Relaxed structures from a DFT study of the N vacancy at the threading mixed (a+c) dislocation in AlN (P63mc)

They can include metastable forms and reference structures, such as a clean host or a free molecule. Learned potentials proposed many of the starting structures, and made any amorphous part.

The defect in the dipole's cell (Al336N335, charge +1), relaxed in r2SCAN:
671
Lattice="18.421 -18.8895 1.8583 18.7425 18.8895 -2.6399 0 0 9.9566" pbc="T T T"
N 22.877 11.66 -1.556
N 16.685 11.755 -1.489
Al 27.475 7.241 -1.411
N 19.811 11.705 -1.438
N 15.258 14.534 -1.408
Al 25.925 9.858 -1.276
N 18.438 14.431 -1.258
N 21.536 14.38 -1.288
Al 13.486 9.937 -1.169
Al 24.424 7.21 -1.084
Al 26.062 4.58 -1.041
Al 15.105 7.2 -1.01
Al 16.641 9.92 -0.955
Al 22.862 9.874 -1.008
Al 24.447 12.523 -1.028
Al 15.11 12.651 -0.958
N 20.381 17.1 -0.971
Al 18.252 7.213 -0.894
Al 21.358 7.202 -0.917
Al 19.774 9.897 -0.902
N 17.299 17.17 -0.94
Al 27.899 2.028 -0.752
Al 16.832 4.511 -0.804
Al 19.955 4.516 -0.773
Al 23.032 4.518 -0.842
Al 18.283 12.604 -0.806
Al 21.391 12.571 -0.832
Al 24.851 1.847 -0.665
Al 34.545 1.052 -0.586
Al 31.391 1.276 -0.623
Al 18.683 1.815 -0.581
Al 21.771 1.815 -0.601
Al 20.056 15.287 -0.578
Al 16.948 15.352 -0.591
Al 29.568 -0.49 -0.454
Al 23.59 -0.883 -0.377
Al 26.658 -0.808 -0.372
N 31.867 4.682 -0.301
Al 18.914 18.019 -0.257
Al 25.455 -3.567 -0.106
Al 9.439 0.448 -0.074
Al 33.408 3.72 -0.068
N 7.095 4.412 -0.015
Al 28.661 -3.449 0.081
Al 6.552 0.776 0.054
Al 3.501 0.869 0.068
Al 27.182 -6.248 0.176
Al 13.174 -3.685 0.231
N 28.96 4.663 0.326
N 8.833 7.097 0.297
Al 5.432 3.538 0.39
N 10.402 9.912 0.443
Al 30.353 -6.113 0.495
N 10.372 4.267 0.474
N 27.424 7.258 0.469
N 8.705 -4.667 0.625
Al 8.62 3.43 0.6
N 11.962 7.113 0.643
N 25.884 9.885 0.609
Al 11.759 -6.372 0.704
Al 30.533 3.937 0.732
Al 7.193 6.205 0.699
N 13.512 9.947 0.748
N 7.158 -7.274 0.784
N 26.047 4.56 0.839
N 24.404 7.212 0.803
Al 29.001 6.421 0.886
N 15.121 7.192 0.902
N 22.837 9.89 0.884
N 24.396 12.562 0.859
N 15.143 12.68 0.946
Al 10.246 -9.018 0.973
Al 10.262 -3.877 0.99
N 13.677 4.407 0.957
Al 10.36 6.119 1.036
N 18.262 7.209 1.01
N 21.357 7.201 0.979
Al 27.458 9.016 1.037
N 16.653 9.928 0.951
N 19.767 9.908 0.997
Al 32.218 -3.376 1.096
N 32.677 -1.528 1.055
N 27.959 1.958 1.133
N 16.854 4.492 1.104
N 19.973 4.503 1.127
N 23.043 4.505 1.051
N 18.27 12.625 1.096
N 21.356 12.599 1.064
Al 8.732 -6.415 1.196
N 5.804 -4.575 1.159
N 24.885 1.819 1.235
Al 11.93 8.966 1.182
N 34.522 1.05 1.314
N 31.453 1.362 1.274
N 12.501 1.606 1.325
N 15.608 1.758 1.31
N 18.707 1.797 1.322
N 21.799 1.798 1.301
Al 25.97 6.349 1.309
Al 13.504 11.78 1.331
N 19.995 15.321 1.322
N 16.885 15.363 1.308
N 29.566 -0.522 1.41
Al 27.61 3.747 1.396
Al 13.552 6.252 1.409
Al 15.067 9.018 1.446
Al 24.396 8.987 1.366
N 7.786 -1.971 1.494
N 20.53 -0.912 1.533
N 23.615 -0.904 1.522
N 26.68 -0.843 1.521
Al 12.161 3.433 1.536
Al 22.919 6.304 1.542
Al 21.321 8.989 1.547
Al 22.896 11.653 1.533
N 4.716 -1.837 1.602
N 11.317 -1.336 1.63
N 14.353 -1 1.632
N 17.442 -0.923 1.567
Al 24.611 3.629 1.646
Al 16.709 6.31 1.589
Al 19.832 6.309 1.629
Al 18.212 9.011 1.572
Al 16.679 11.724 1.579
Al 19.814 11.687 1.641
N 18.847 18.054 1.639
N 22.323 -14.386 1.716
N 19.21 -14.332 1.738
Al 7.37 -3.751 1.721
N 22.349 -3.621 1.735
Al 34.313 -0.763 1.715
Al 15.321 3.577 1.712
Al 15.238 14.449 1.687
N 19.245 -3.617 1.754
N 25.486 -3.594 1.8
N 9.411 0.48 1.789
Al 18.45 3.609 1.772
Al 21.547 3.607 1.752
N 33.383 3.788 1.8
Al 18.425 14.39 1.82
Al 21.526 14.355 1.795
N 16.149 -14.269 1.902
N 20.931 -11.684 1.876
N 24.078 -11.736 1.93
N 22.547 -9.019 1.935
N 20.937 -6.318 1.876
N 24.064 -6.322 1.913
N 16.173 -3.638 1.863
Al 31.307 -0.481 1.862
N 6.557 0.815 1.944
Al 23.381 0.914 1.943
Al 26.492 0.995 1.891
Al 18.858 -17.968 1.964
N 17.831 -11.644 1.979
N 19.426 -8.991 1.961
N 17.839 -6.31 1.962
Al 4.379 -3.645 1.975
N 28.695 -3.487 1.99
Al 14.129 0.829 2.006
N 3.512 0.896 1.966
Al 17.2 0.893 1.988
Al 20.287 0.902 1.975
Al 29.612 1.458 1.967
N 16.337 -8.98 2.132
N 25.691 -9.029 2.051
N 27.212 -6.264 2.083
N 13.148 -3.762 2.098
Al 33.046 2.012 2.073
Al 17.293 17.118 2.144
Al 20.36 17.072 2.105
Al 20.736 -15.291 2.223
N 14.773 -6.343 2.183
Al 19.021 -1.805 2.208
Al 22.106 -1.803 2.185
Al 25.2 -1.764 2.201
Al 28.301 -1.635 2.214
Al 11.171 0.517 2.174
Al 17.672 -15.237 2.316
N 14.763 -11.606 2.25
Al 15.948 -1.827 2.281
Al 9.484 -1.494 2.331
Al 6.339 -1.02 2.277
Al 3.241 -0.923 2.338
N 5.451 3.571 2.297
Al 22.473 -12.615 2.427
N 13.26 -8.973 2.448
N 30.397 -6.129 2.424
Al 20.815 -4.508 2.377
Al 23.936 -4.499 2.399
Al 12.899 -1.972 2.391
Al 19.374 -12.573 2.459
Al 20.98 -9.9 2.514
Al 19.402 -7.198 2.525
Al 22.503 -7.211 2.494
Al 17.739 -4.507 2.453
Al 27.116 -4.419 2.532
N 8.636 3.435 2.492
N 30.401 3.693 2.493
Al 17.896 -9.875 2.622
Al 24.101 -9.931 2.554
Al 25.64 -7.199 2.593
N 11.707 -6.343 2.583
Al 8.192 1.59 2.648
N 7.219 6.222 2.608
Al 16.315 -12.528 2.65
N 11.719 -11.595 2.668
Al 27.239 -9.952 2.741
Al 16.34 -7.201 2.692
Al 14.715 -4.552 2.651
Al 5.113 1.743 2.659
Al 2.037 1.807 2.671
Al 28.789 -7.128 2.83
N 10.134 -3.662 2.762
Al 31.95 4.603 2.819
N 28.95 6.364 2.767
Al 14.834 -9.85 2.881
N 10.196 -8.995 2.854
N 27.413 8.984 2.921
Al 13.291 -12.47 3.041
Al 13.289 -7.206 3.008
Al 30.392 -4.309 3.04
N 32.144 -3.446 2.969
Al 7.099 4.372 3.047
N 10.414 6.12 2.958
N 8.677 -6.362 3.075
Al 11.696 -4.553 3.097
N 11.965 8.954 3.099
N 25.922 6.311 3.196
Al 11.78 -9.848 3.264
N 27.52 3.663 3.264
N 13.58 6.238 3.319
N 24.359 8.968 3.255
N 13.532 11.783 3.251
Al 10.253 -7.245 3.445
N 12.139 3.445 3.428
Al 29.073 4.625 3.446
N 22.881 6.28 3.437
Al 8.802 7.08 3.357
N 15.086 9.016 3.357
N 21.301 8.984 3.443
N 22.877 11.659 3.423
N 24.55 3.587 3.538
N 16.706 6.298 3.495
N 19.809 6.293 3.529
N 18.209 9.012 3.476
Al 10.366 9.894 3.504
N 16.689 11.742 3.49
N 19.812 11.702 3.541
N 7.268 -3.666 3.587
N 34.223 -0.764 3.585
N 15.299 3.557 3.618
Al 10.415 4.289 3.558
Al 27.474 7.241 3.568
N 15.259 14.494 3.606
Al 8.824 -4.625 3.742
N 31.308 -0.549 3.721
N 18.417 3.585 3.676
N 21.502 3.576 3.651
Al 11.942 7.116 3.704
Al 25.924 9.859 3.703
N 18.437 14.424 3.725
N 21.535 14.38 3.691
N 23.335 0.875 3.845
N 26.445 0.946 3.796
Al 13.487 9.93 3.809
N 18.859 -17.942 3.865
Al 7.206 -7.255 3.881
N 4.306 -3.599 3.867
N 14.101 0.795 3.902
N 17.165 0.86 3.888
N 20.245 0.869 3.876
N 29.566 1.334 3.858
Al 26.061 4.579 3.939
Al 24.424 7.21 3.895
N 11.151 0.548 4.049
N 33.026 2.049 3.954
Al 13.653 4.446 4.018
Al 15.105 7.197 3.968
Al 16.643 9.914 4.02
Al 22.862 9.874 3.97
Al 24.447 12.523 3.95
Al 15.118 12.641 4.016
N 17.297 17.15 4.041
N 20.377 17.099 4.006
N 20.746 -15.266 4.125
N 18.98 -1.839 4.107
N 22.069 -1.836 4.087
N 25.168 -1.805 4.103
N 28.261 -1.697 4.111
Al 32.638 -1.689 4.054
Al 23.032 4.518 4.136
Al 18.252 7.211 4.084
Al 21.358 7.202 4.062
Al 19.774 9.895 4.075
Al 21.391 12.571 4.146
N 17.668 -15.216 4.21
N 15.907 -1.866 4.177
N 9.423 -1.387 4.234
N 6.275 -0.966 4.179
N 3.176 -0.878 4.237
Al 27.899 2.027 4.235
Al 16.832 4.51 4.174
Al 19.955 4.515 4.205
Al 18.282 12.599 4.169
N 22.482 -12.594 4.33
Al 5.819 -4.598 4.256
N 17.697 -4.536 4.347
N 20.785 -4.53 4.277
N 23.916 -4.522 4.305
N 12.878 -2.027 4.27
Al 24.852 1.846 4.312
N 19.368 -12.556 4.355
N 20.973 -9.893 4.413
N 19.376 -7.208 4.421
N 22.494 -7.22 4.397
N 27.101 -4.452 4.449
Al 34.499 0.996 4.38
Al 31.426 1.224 4.393
Al 12.502 1.67 4.396
Al 15.591 1.787 4.385
Al 18.683 1.815 4.397
Al 21.771 1.815 4.377
Al 16.92 15.331 4.36
Al 20.05 15.285 4.396
N 16.295 -12.509 4.536
N 17.873 -9.87 4.514
N 24.11 -9.927 4.461
N 25.648 -7.212 4.506
N 14.653 -4.589 4.535
Al 29.57 -0.495 4.507
N 8.138 1.653 4.539
Al 17.392 -17.019 4.609
N 16.296 -7.216 4.582
Al 7.734 -2.045 4.594
Al 17.424 -0.899 4.645
Al 20.506 -0.894 4.61
Al 23.588 -0.883 4.601
Al 26.658 -0.81 4.604
N 1.982 1.846 4.569
N 5.066 1.789 4.557
N 27.265 -9.964 4.657
N 28.813 -7.157 4.749
Al 4.688 -1.869 4.68
Al 11.288 -1.216 4.725
Al 14.339 -0.957 4.708
N 31.865 4.678 4.683
Al 18.904 18.013 4.719
Al 19.249 -14.363 4.823
Al 22.346 -14.415 4.79
N 14.793 -9.862 4.767
Al 19.23 -3.599 4.833
Al 22.322 -3.603 4.809
N 13.24 -12.507 4.92
N 13.232 -7.235 4.892
N 30.329 -4.326 4.924
Al 16.171 -3.611 4.948
Al 25.445 -3.57 4.866
Al 9.438 0.448 4.905
Al 33.409 3.71 4.909
Al 16.21 -14.3 4.996
Al 20.945 -11.695 4.955
Al 24.072 -11.75 4.999
Al 19.437 -8.988 5.042
Al 22.54 -9.017 5.009
Al 17.844 -6.296 5.045
Al 20.928 -6.305 4.954
Al 24.041 -6.309 4.985
N 11.611 -4.633 4.966
Al 6.55 0.776 5.033
Al 3.495 0.868 5.046
N 7.093 4.411 4.963
Al 17.867 -11.654 5.066
N 11.732 -9.877 5.146
Al 25.668 -9.032 5.118
Al 27.177 -6.256 5.146
Al 28.612 -3.467 5.074
Al 16.364 -8.976 5.221
Al 13.173 -3.685 5.209
Al 14.815 -11.627 5.345
N 10.195 -7.278 5.325
Al 14.794 -6.321 5.278
N 28.956 4.659 5.308
N 8.83 7.092 5.275
Al 5.429 3.537 5.369
N 27.423 7.258 5.448
N 10.391 9.897 5.421
Al 13.303 -8.982 5.543
Al 30.322 -6.178 5.485
N 10.371 4.265 5.452
N 8.705 -4.667 5.603
Al 8.619 3.429 5.578
N 11.961 7.11 5.622
N 25.883 9.885 5.587
Al 11.758 -6.372 5.683
Al 30.526 3.925 5.709
Al 7.191 6.202 5.677
N 13.511 9.94 5.726
Al 11.777 -11.62 5.767
N 7.158 -7.274 5.762
N 26.048 4.556 5.819
N 24.404 7.211 5.782
N 24.396 12.562 5.838
N 13.677 4.406 5.936
Al 29 6.419 5.866
N 15.121 7.19 5.881
N 16.652 9.924 5.929
N 22.837 9.89 5.862
N 15.136 12.67 5.935
Al 10.245 -9.018 5.951
Al 10.262 -3.876 5.969
N 32.621 -1.703 5.996
N 23.043 4.505 6.029
Al 10.358 6.116 6.014
N 18.262 7.208 5.988
N 21.357 7.201 5.958
Al 27.458 9.015 6.016
N 19.765 9.908 5.976
N 21.355 12.599 6.043
N 5.803 -4.575 6.137
Al 32.086 -3.542 6.067
N 27.955 1.947 6.117
N 16.854 4.492 6.082
N 19.973 4.503 6.106
N 18.265 12.626 6.075
Al 8.732 -6.415 6.174
N 24.882 1.818 6.212
Al 11.927 8.961 6.16
N 34.506 1.019 6.276
N 31.467 1.302 6.284
N 12.501 1.605 6.304
N 15.608 1.757 6.289
N 18.706 1.797 6.3
N 21.797 1.798 6.279
Al 25.971 6.347 6.287
Al 24.396 8.986 6.344
Al 13.486 11.768 6.314
N 19.997 15.323 6.299
N 16.888 15.376 6.273
N 29.557 -0.55 6.378
Al 27.61 3.739 6.379
Al 13.552 6.25 6.388
Al 15.065 9.015 6.425
N 17.331 -16.99 6.501
N 7.785 -1.971 6.473
N 17.441 -0.923 6.545
N 20.528 -0.912 6.511
N 23.611 -0.904 6.501
N 26.672 -0.845 6.499
Al 12.16 3.432 6.515
Al 22.919 6.304 6.52
Al 21.32 8.99 6.525
Al 22.896 11.653 6.511
N 4.715 -1.837 6.58
N 11.316 -1.337 6.608
N 14.352 -1 6.61
Al 34.255 -0.817 6.609
Al 24.61 3.629 6.624
Al 16.709 6.309 6.568
Al 19.833 6.308 6.608
Al 18.212 9.008 6.551
Al 16.684 11.71 6.562
Al 19.814 11.687 6.619
N 18.865 18.059 6.617
N 22.321 -14.388 6.694
N 19.204 -14.336 6.717
Al 7.369 -3.751 6.699
N 19.243 -3.618 6.733
N 22.344 -3.621 6.713
Al 15.321 3.577 6.69
Al 21.547 3.607 6.731
Al 15.326 14.407 6.663
N 16.172 -3.638 6.841
N 25.471 -3.597 6.776
Al 31.315 -0.576 6.791
N 9.411 0.48 6.767
Al 18.45 3.609 6.75
N 33.386 3.77 6.778
Al 18.435 14.39 6.794
Al 21.528 14.355 6.773
Al 18.845 -17.974 6.944
N 16.146 -14.269 6.881
N 20.929 -11.686 6.855
N 24.076 -11.739 6.909
N 19.425 -8.992 6.939
N 22.545 -9.021 6.913
N 17.838 -6.31 6.94
N 20.936 -6.319 6.855
N 24.059 -6.323 6.891
N 6.557 0.816 6.922
N 3.51 0.896 6.944
Al 23.379 0.914 6.921
Al 26.483 0.992 6.871
Al 29.606 1.383 6.918
N 17.83 -11.644 6.957
N 25.687 -9.033 7.029
Al 4.377 -3.645 6.953
N 28.628 -3.488 6.976
Al 14.128 0.829 6.985
Al 17.2 0.893 6.966
Al 20.286 0.902 6.953
Al 33.052 1.987 7.047
N 16.336 -8.981 7.111
N 27.202 -6.271 7.059
N 13.147 -3.763 7.076
Al 17.318 17.133 7.115
Al 20.37 17.073 7.084
Al 20.732 -15.293 7.201
N 14.762 -11.608 7.229
N 14.772 -6.344 7.162
Al 19.019 -1.805 7.187
Al 22.103 -1.803 7.164
Al 25.193 -1.767 7.179
Al 28.282 -1.634 7.199
Al 11.171 0.517 7.152
Al 17.663 -15.248 7.292
Al 15.948 -1.827 7.259
Al 9.483 -1.493 7.309
Al 6.338 -1.02 7.255
Al 3.238 -0.924 7.315
N 5.45 3.572 7.276
Al 19.371 -12.576 7.437
Al 22.471 -12.616 7.406
N 13.26 -8.974 7.426
N 30.354 -6.2 7.402
Al 17.738 -4.507 7.431
Al 20.812 -4.508 7.356
Al 23.927 -4.501 7.378
Al 12.898 -1.972 7.37
Al 20.979 -9.901 7.492
Al 24.098 -9.934 7.532
Al 19.401 -7.199 7.504
Al 22.5 -7.213 7.472
Al 27.079 -4.43 7.521
N 8.635 3.435 7.469
N 30.413 3.693 7.472
Al 16.314 -12.53 7.629
N 11.718 -11.597 7.647
Al 17.896 -9.876 7.6
Al 25.633 -7.204 7.571
N 11.707 -6.344 7.562
Al 14.715 -4.553 7.63
Al 8.192 1.59 7.627
Al 5.112 1.743 7.637
Al 2.034 1.805 7.648
N 7.22 6.223 7.587
Al 27.233 -9.961 7.721
Al 16.34 -7.202 7.671
N 10.134 -3.662 7.74
N 28.952 6.364 7.745
N 10.196 -8.996 7.832
Al 28.762 -7.157 7.824
Al 31.958 4.604 7.789
Al 14.834 -9.851 7.859
Al 30.278 -4.351 7.865
N 10.414 6.122 7.936
N 27.414 8.984 7.899
Al 13.29 -12.473 8.019
Al 13.289 -7.206 7.986
Al 7.099 4.373 8.026
N 8.676 -6.363 8.053
Al 11.696 -4.554 8.075
N 11.966 8.958 8.076
Al 11.78 -9.849 8.242
N 27.523 3.665 8.244
N 25.922 6.311 8.173
N 24.359 8.969 8.233
N 13.532 11.793 8.228
N 13.58 6.24 8.298
Al 8.804 7.084 8.337
N 15.084 9.021 8.336
Al 10.253 -7.246 8.423
N 12.139 3.445 8.406
Al 29.081 4.623 8.42
N 22.881 6.28 8.415
N 21.3 8.985 8.421
N 34.3 -0.692 8.515
N 24.551 3.587 8.516
Al 10.415 4.291 8.537
N 16.705 6.299 8.473
N 19.808 6.294 8.508
N 18.207 9.016 8.454
Al 10.373 9.906 8.487
N 7.268 -3.666 8.566
N 15.299 3.558 8.597
N 21.502 3.576 8.63
Al 8.824 -4.626 8.721
N 31.295 -0.566 8.667
N 18.417 3.585 8.654
Al 11.942 7.119 8.682
N 18.856 -17.948 8.843
N 4.307 -3.599 8.845
N 23.335 0.875 8.823
N 26.443 0.946 8.775
N 29.554 1.316 8.813
Al 7.206 -7.255 8.86
N 14.101 0.795 8.88
N 17.165 0.861 8.866
N 20.245 0.869 8.854
N 33.035 2.042 8.935
N 11.152 0.548 9.027
Al 13.653 4.447 8.996
N 20.745 -15.268 9.103
N 18.981 -1.839 9.086
N 22.071 -1.836 9.065
N 25.171 -1.805 9.082
N 28.266 -1.687 9.094
N 17.665 -15.225 9.184
Al 5.819 -4.598 9.234
N 12.879 -2.027 9.249
N 15.907 -1.866 9.155
N 9.424 -1.387 9.212
Al 32.774 -1.289 9.232
N 6.278 -0.966 9.158
N 3.183 -0.877 9.215
N 19.368 -12.559 9.333
N 22.482 -12.594 9.308
N 17.698 -4.536 9.325
N 20.787 -4.53 9.256
N 23.923 -4.521 9.286
N 20.973 -9.894 9.392
N 24.111 -9.925 9.44
N 19.377 -7.208 9.4
N 22.496 -7.219 9.376
N 27.12 -4.446 9.437
Al 12.502 1.67 9.374
Al 15.591 1.788 9.363
N 16.295 -12.514 9.515
N 17.873 -9.871 9.493
N 25.654 -7.209 9.484
N 14.654 -4.589 9.514
N 8.14 1.654 9.517
N 1.991 1.849 9.546
N 5.069 1.79 9.535
Al 17.38 -17.034 9.57
N 27.268 -9.958 9.638
N 16.297 -7.216 9.56
Al 7.735 -2.045 9.572
Al 17.424 -0.899 9.623
Al 20.507 -0.894 9.589
N 14.794 -9.862 9.745
N 28.824 -7.135 9.742
Al 4.691 -1.869 9.658
Al 11.289 -1.216 9.703
Al 14.339 -0.957 9.686
Al 19.246 -14.367 9.798
Al 22.346 -14.415 9.768
N 30.425 -4.248 9.793
Al 19.231 -3.599 9.812
Al 22.325 -3.602 9.788
N 13.244 -12.506 9.897
Al 20.945 -11.696 9.933
N 13.232 -7.235 9.871
Al 20.929 -6.305 9.933
N 11.612 -4.634 9.944
Al 16.171 -3.611 9.926
Al 16.211 -14.308 9.971
Al 17.867 -11.656 10.043
Al 24.073 -11.749 9.978
Al 19.437 -8.988 10.021
Al 22.54 -9.017 9.988
Al 17.845 -6.296 10.024
Al 24.044 -6.308 9.965
N 11.733 -9.877 10.124
Al 25.67 -9.029 10.098
Al 16.365 -8.976 10.2
Al 14.818 -11.628 10.322
N 10.195 -7.278 10.303
Al 14.794 -6.321 10.256
Al 13.304 -8.982 10.521
Al 11.78 -11.621 10.745
N 17.355 -16.971 11.47
